Relaxed crystal structures

HoRh2P2 (I4/mmm), relaxed in r2SCAN:
{"group": "I4/mmm", "cell": {"a": 3.975, "c": 9.671}, "sites": [["Ho", "2a", 0, 0, 0], ["Rh", "4d", 0, 0.5, 0.25], ["P", "4e", 0, 0, 0.3873]]}

HoCo2P2 (I4/mmm), relaxed in r2SCAN:
{"group": "I4/mmm", "cell": {"a": 3.826, "c": 9.241}, "sites": [["Ho", "2a", 0, 0, 0], ["Co", "4d", 0, 0.5, 0.25], ["P", "4e", 0, 0, 0.3721]]}

HoIr2P2 (I4/mmm), relaxed in r2SCAN:
{"group": "I4/mmm", "cell": {"a": 3.969, "c": 9.78}, "sites": [["Ho", "2a", 0, 0, 0], ["Ir", "4d", 0, 0.5, 0.25], ["P", "4e", 0, 0, 0.3889]]}

MgIr2P2 (I4/mmm), relaxed in r2SCAN:
{"group": "I4/mmm", "cell": {"a": 4.015, "c": 9.276}, "sites": [["Mg", "2a", 0, 0, 0], ["Ir", "4d", 0, 0.5, 0.25], ["P", "4e", 0, 0, 0.3853]]}

LaRh2P2 (I4/mmm), relaxed in r2SCAN:
{"group": "I4/mmm", "cell": {"a": 4.106, "c": 9.894}, "sites": [["La", "2a", 0, 0, 0], ["Rh", "4d", 0, 0.5, 0.25], ["P", "4e", 0, 0, 0.3818]]}

TmRh2P2 (I4/mmm), relaxed in r2SCAN:
{"group": "I4/mmm", "cell": {"a": 3.963, "c": 9.634}, "sites": [["Tm", "2a", 0, 0, 0], ["Rh", "4d", 0, 0.5, 0.25], ["P", "4e", 0, 0, 0.3878]]}

YRh2P2 (I4/mmm), relaxed in r2SCAN:
{"group": "I4/mmm", "cell": {"a": 3.986, "c": 9.715}, "sites": [["Y", "2a", 0, 0, 0], ["Rh", "4d", 0, 0.5, 0.25], ["P", "4e", 0, 0, 0.3868]]}

HoRh2P2 (I4/mmm), relaxed in r2SCAN:
{"group": "I4/mmm", "cell": {"a": 4.074, "c": 28.331}, "sites": [["Ho", "2a", 0, 0, 0], ["Ho", "4e", 0, 0, 0.3309], ["Rh", "8g", 0, 0.5, 0.0827], ["Rh", "4e", 0, 0, 0.2113], ["P", "4e", 0, 0, 0.4604], ["P", "4e", 0, 0, 0.1297], ["P", "4d", 0, 0.5, 0.25]]}

HoRh2P2 (P-3m1), relaxed in r2SCAN:
{"group": "P-3m1", "cell": {"a": 3.901, "c": 6.409}, "sites": [["Ho", "1a", 0, 0, 0], ["Rh", "2d", "1/3", "2/3", 0.6415], ["P", "2d", "1/3", "2/3", 0.2729]]}

HoIr2P2 (P-3m1), relaxed in r2SCAN:
{"group": "P-3m1", "cell": {"a": 3.911, "c": 6.428}, "sites": [["Ho", "1a", 0, 0, 0], ["Ir", "2d", "1/3", "2/3", 0.6443], ["P", "2d", "1/3", "2/3", 0.2731]]}

ScCo2P2 (P-3m1), relaxed in r2SCAN:
{"group": "P-3m1", "cell": {"a": 3.653, "c": 6.018}, "sites": [["Sc", "1a", 0, 0, 0], ["Co", "2d", "1/3", "2/3", 0.6386], ["P", "2d", "1/3", "2/3", 0.2762]]}
